Relaxed structures: P21/c SrNb2O6(010) on Fm-3m CaF2(110)

1 cell of SrNb2O6(010) on 4 of CaF2(110), with [100] along [1-10]; the film is strained by −0.1% and −1.4% in the plane and +0.8% along its normal. The learned potential PET-MAD placed the film on the substrate, for up to three pairs of terminations. DFT then relaxed up to 6 Å on each side of the interface, with the rest of the substrate held and the rest of the film rigid, and the same atoms of each slab alone.

The interface (40 Ca, 80 F, 28 Nb, 84 O and 14 Sr atoms), relaxed in r2SCAN+rVV10:
246
Lattice="7.6747 0 0 0 10.8537 0 0 0 51.2" pbc="T T F"
F 0.003 1.426 6.65
F 3.84 1.426 6.65
F 0.003 6.853 6.65
F 3.84 6.853 6.65
F 0.003 4 6.658
F 3.841 4 6.658
F 0.003 9.427 6.658
F 3.841 9.427 6.658
Ca 1.921 2.713 6.837
Ca 5.759 2.713 6.837
Ca 1.921 8.14 6.837
Ca 5.759 8.14 6.837
Ca 0.001 0 8.509
Ca 3.839 0 8.509
Ca 0.001 5.427 8.509
Ca 3.839 5.427 8.509
F 1.921 1.349 8.612
F 5.758 1.349 8.612
F 1.921 4.078 8.614
F 5.758 4.078 8.614
F 1.921 6.775 8.612
F 5.758 6.775 8.612
F 1.921 9.505 8.614
F 5.758 9.505 8.614
F 0.001 1.355 10.495
F 3.839 1.355 10.495
Ca 1.919 2.713 10.531
Ca 5.757 2.713 10.531
F 0.001 4.071 10.496
F 3.839 4.071 10.496
F 0.001 6.782 10.495
F 3.839 6.782 10.495
Ca 1.919 8.14 10.531
Ca 5.757 8.14 10.531
F 0.001 9.498 10.496
F 3.839 9.498 10.496
Ca 0 0 12.425
Ca 3.837 0 12.425
F 1.919 1.357 12.425
F 5.756 1.357 12.425
F 1.919 4.07 12.425
F 5.756 4.07 12.425
Ca 0 5.427 12.425
Ca 3.837 5.427 12.425
F 1.919 6.784 12.425
F 5.756 6.784 12.425
F 1.919 9.497 12.425
F 5.756 9.497 12.425
F 0 1.357 14.344
F 3.837 1.357 14.344
Ca 1.919 2.713 14.344
Ca 5.756 2.713 14.344
F 0 4.07 14.344
F 3.837 4.07 14.344
F 0 6.784 14.344
F 3.837 6.784 14.344
Ca 1.919 8.14 14.344
Ca 5.756 8.14 14.344
F 0 9.497 14.344
F 3.837 9.497 14.344
Ca 0 0 16.263
Ca 3.837 0 16.263
F 1.919 1.357 16.263
F 5.756 1.357 16.263
F 1.919 4.07 16.263
F 5.756 4.07 16.263
Ca 0 5.427 16.263
Ca 3.837 5.427 16.263
F 1.919 6.784 16.263
F 5.756 6.784 16.263
F 1.919 9.497 16.263
F 5.756 9.497 16.263
F 0 1.357 18.181
F 3.837 1.357 18.181
Ca 1.919 2.713 18.181
Ca 5.756 2.713 18.181
F 0 4.07 18.181
F 3.837 4.07 18.181
F 0 6.784 18.181
F 3.837 6.784 18.181
Ca 1.919 8.14 18.181
Ca 5.756 8.14 18.181
F 0 9.497 18.181
F 3.837 9.497 18.181
F 5.717 6.775 20.036
F 1.866 1.323 20.096
F 5.718 1.39 20.119
F 1.911 4.037 20.074
F 5.732 4.079 20.117
Ca 0.014 5.443 20.093
Ca 3.833 5.458 20.137
F 1.997 6.778 20.073
F 5.815 9.498 20.09
Ca 7.648 10.848 20.114
Ca 3.851 10.851 20.066
F 1.908 9.493 20.172
F 0.016 6.965 21.687
Ca 1.828 2.649 21.935
F 3.733 1.387 21.981
F 7.485 1.441 22.046
Ca 5.635 2.906 22.029
F 3.956 6.916 22.024
Ca 5.846 8.122 21.999
F 4.018 9.64 21.975
F 0.122 4.027 22.095
Ca 1.959 8.095 22.09
F 3.567 4.027 22.154
F 0.022 9.648 22.217
F 5.71 5.087 22.881
F 1.848 6.128 23.192
Ca 3.648 0.034 23.817
Ca 7.618 5.423 23.914
Ca 3.795 5.552 23.899
Ca 7.319 0.237 23.957
F 1.729 1.382 24.023
F 5.317 1.587 24.026
F 6.742 7.468 23.996
F 2.961 8.805 24.107
F 5.521 9.893 24.701
O 1.653 4.069 25.23
F 0.887 9.856 25.213
O 5.007 4.016 25.294
O 7.263 2.089 25.523
O 4.75 6.784 25.834
O 1.715 6.874 25.919
O 3.411 1.846 26.038
Nb 1.441 2.194 26.183
Nb 5.37 2.191 26.183
Sr 7.092 8.292 26.176
O 7.172 5.439 26.358
Sr 3.218 8.699 26.547
Nb 5.291 5.294 26.73
Nb 1.576 5.292 26.768
O 5.574 0.608 27.194
O 1.18 0.701 27.278
O 3.355 4.987 27.359
O 1.221 3.301 27.669
O 5.535 3.28 27.685
O 5.479 8.791 28.015
O 1.127 8.809 28.055
O 3.346 10.495 28.45
O 1 5.911 28.602
O 5.645 5.921 28.608
Nb 1.573 10.655 29.019
Nb 5.368 10.669 29.025
O 3.299 7.46 29.089
Sr 3.348 3.213 29.156
O 7.185 10.715 29.433
Sr 7.179 4.03 29.503
Nb 1.232 7.569 29.529
Nb 5.113 7.56 29.467
O 4.886 1.366 30.03
O 1.805 1.365 30.073
O 7.137 7.697 30.084
O 1.677 9.369 30.506
O 4.982 9.374 30.467
O 1.675 3.939 30.871
O 4.981 3.948 30.878
O 7.15 2.249 31.3
O 1.8 6.801 31.33
O 4.878 6.81 31.356
Nb 1.242 2.087 31.895
Nb 5.157 2.076 31.934
O 7.181 5.246 31.927
Sr 7.167 9.485 31.898
O 3.316 2.049 32.275
Nb 1.583 5.2 32.307
Nb 5.342 5.217 32.27
Sr 3.332 8.652 32.303
O 5.623 0.479 32.844
O 1.024 0.486 32.87
O 3.348 5.039 32.906
O 5.518 3.342 33.327
O 1.149 3.35 33.332
O 1.151 8.778 33.688
O 5.515 8.768 33.691
O 1.018 5.917 34.144
O 3.348 10.469 34.109
O 5.626 5.906 34.172
Sr 3.332 3.23 34.717
O 3.317 7.467 34.743
Nb 1.583 10.627 34.71
Nb 5.339 10.643 34.747
Sr 7.167 4.06 35.119
Nb 1.242 7.513 35.123
Nb 5.159 7.501 35.084
O 7.181 10.67 35.088
O 1.802 1.372 35.691
O 4.875 1.383 35.663
O 7.15 7.681 35.719
O 1.678 9.364 36.145
O 4.978 9.375 36.139
O 1.675 3.939 36.503
O 4.981 3.948 36.51
O 7.15 2.249 36.931
O 1.8 6.801 36.961
O 4.878 6.81 36.988
Nb 1.242 2.087 37.527
Sr 7.167 9.485 37.53
Nb 5.157 2.076 37.566
O 7.181 5.246 37.558
O 3.316 2.049 37.906
Nb 1.583 5.2 37.939
Nb 5.342 5.217 37.902
Sr 3.332 8.652 37.935
O 1.024 0.486 38.501
O 5.623 0.479 38.475
O 3.348 5.039 38.538
O 5.518 3.342 38.959
O 1.149 3.35 38.963
O 5.477 8.738 39.343
O 1.195 8.753 39.345
O 1.015 5.919 39.782
O 5.644 5.907 39.802
O 3.346 10.526 39.753
Nb 1.546 10.652 40.338
Sr 3.337 3.188 40.409
Nb 5.304 10.669 40.364
O 3.329 7.45 40.598
Sr 7.175 3.831 40.719
O 7.175 10.625 40.676
Nb 1.296 7.476 40.793
Nb 5.253 7.472 40.774
O 1.641 1.422 41.269
O 5.031 1.439 41.263
O 7.16 7.732 41.333
O 1.673 9.428 41.79
O 4.981 9.437 41.783
O 1.639 4.172 42.018
O 5.053 4.175 42.021
O 7.172 2.205 42.725
O 1.627 6.942 42.743
O 5.037 6.949 42.752
Sr 7.172 9.662 43.025
O 3.334 2.088 43.149
Nb 1.403 1.934 43.3
Nb 5.27 1.944 43.3
Sr 3.329 8.632 43.309
Nb 5.22 5.115 43.548
Nb 1.491 5.105 43.552
O 7.175 5.405 43.733
O 1.23 0.321 44.055
O 5.444 0.329 44.051
O 3.335 5.413 44.202
O 1.313 3.415 44.531
O 5.354 3.42 44.533

The strained slab of P21/c SrNb2O6(010) alone (28 Nb, 84 O and 14 Sr atoms), relaxed in r2SCAN+rVV10:
126
Lattice="7.6747 0 0 0 10.8537 0 0 0 33.6" pbc="T T F"
O 1.53 3.923 7.162
O 5.107 3.925 7.159
O 7.14 1.998 7.497
O 1.661 6.962 7.705
O 4.966 6.96 7.712
O 3.311 1.923 7.973
Nb 1.288 2.191 8.166
Nb 5.272 2.188 8.167
Sr 7.15 8.02 8.266
Nb 1.464 5.299 8.439
Nb 5.177 5.296 8.441
O 7.152 5.454 8.419
Sr 3.314 8.573 8.721
O 1.162 0.517 9.091
O 5.464 0.503 9.083
O 3.314 5.053 9.08
O 1.148 3.262 9.637
O 5.444 3.255 9.637
O 1.115 8.764 9.931
O 5.521 8.757 9.933
O 1.101 5.923 10.428
O 5.529 5.913 10.438
O 3.325 10.434 10.409
Nb 1.528 10.66 10.923
Nb 5.331 10.673 10.944
Sr 3.308 3.324 11.027
O 3.308 7.498 11.01
O 7.17 10.73 11.328
Sr 7.145 4.113 11.367
Nb 1.274 7.518 11.413
Nb 5.169 7.508 11.382
O 1.794 1.375 11.947
O 4.852 1.379 11.922
O 7.14 7.615 11.967
O 1.636 9.358 12.386
O 4.999 9.369 12.374
O 1.661 3.933 12.764
O 4.968 3.943 12.771
O 7.136 2.243 13.193
O 1.786 6.795 13.223
O 4.864 6.805 13.25
Nb 1.228 2.081 13.789
Nb 5.143 2.07 13.827
O 7.168 5.241 13.82
Sr 7.153 9.48 13.791
O 3.302 2.043 14.168
Nb 1.569 5.195 14.201
Nb 5.328 5.212 14.164
Sr 3.318 8.647 14.197
O 5.609 0.473 14.737
O 1.01 0.48 14.763
O 3.333 5.033 14.799
O 1.135 3.345 15.225
O 5.504 3.336 15.221
O 1.137 8.773 15.581
O 5.501 8.763 15.584
O 1.004 5.912 16.037
O 3.334 10.464 16.003
O 5.612 5.901 16.066
Sr 3.318 3.224 16.61
O 3.303 7.461 16.637
Nb 1.569 10.622 16.604
Nb 5.325 10.638 16.64
Sr 7.153 4.054 17.012
Nb 1.228 7.508 17.016
Nb 5.145 7.496 16.977
O 7.167 10.664 16.982
O 1.788 1.366 17.584
O 4.861 1.378 17.556
O 7.136 7.675 17.612
O 1.664 9.359 18.038
O 4.964 9.37 18.032
O 1.661 3.933 18.396
O 4.968 3.943 18.403
O 7.136 2.243 18.825
O 1.786 6.795 18.855
O 4.864 6.805 18.881
Nb 1.228 2.081 19.42
Sr 7.153 9.48 19.423
Nb 5.143 2.07 19.459
O 7.168 5.241 19.451
O 3.302 2.043 19.799
Nb 1.569 5.195 19.832
Nb 5.328 5.212 19.795
Sr 3.318 8.647 19.828
O 1.01 0.48 20.395
O 5.609 0.473 20.369
O 3.333 5.033 20.431
O 1.135 3.345 20.857
O 5.504 3.336 20.852
O 1.181 8.747 21.238
O 5.463 8.733 21.237
O 3.332 10.52 21.646
O 1.001 5.913 21.675
O 5.63 5.902 21.695
Nb 1.532 10.646 22.231
Sr 3.323 3.183 22.302
Nb 5.29 10.664 22.258
O 3.316 7.445 22.491
Sr 7.161 3.825 22.612
O 7.161 10.62 22.569
Nb 1.282 7.47 22.686
Nb 5.239 7.466 22.667
O 1.627 1.417 23.163
O 5.017 1.434 23.157
O 7.146 7.726 23.226
O 1.659 9.422 23.683
O 4.967 9.432 23.676
O 1.625 4.166 23.912
O 5.039 4.17 23.914
O 7.158 2.199 24.618
O 1.613 6.937 24.636
O 5.023 6.943 24.645
Sr 7.158 9.656 24.918
O 3.32 2.083 25.042
Nb 1.389 1.929 25.193
Nb 5.256 1.938 25.193
Sr 3.316 8.627 25.202
Nb 1.477 5.1 25.445
Nb 5.206 5.11 25.441
O 7.161 5.399 25.626
O 1.216 0.316 25.948
O 5.43 0.324 25.945
O 3.321 5.407 26.096
O 1.299 3.409 26.425
O 5.34 3.414 26.426
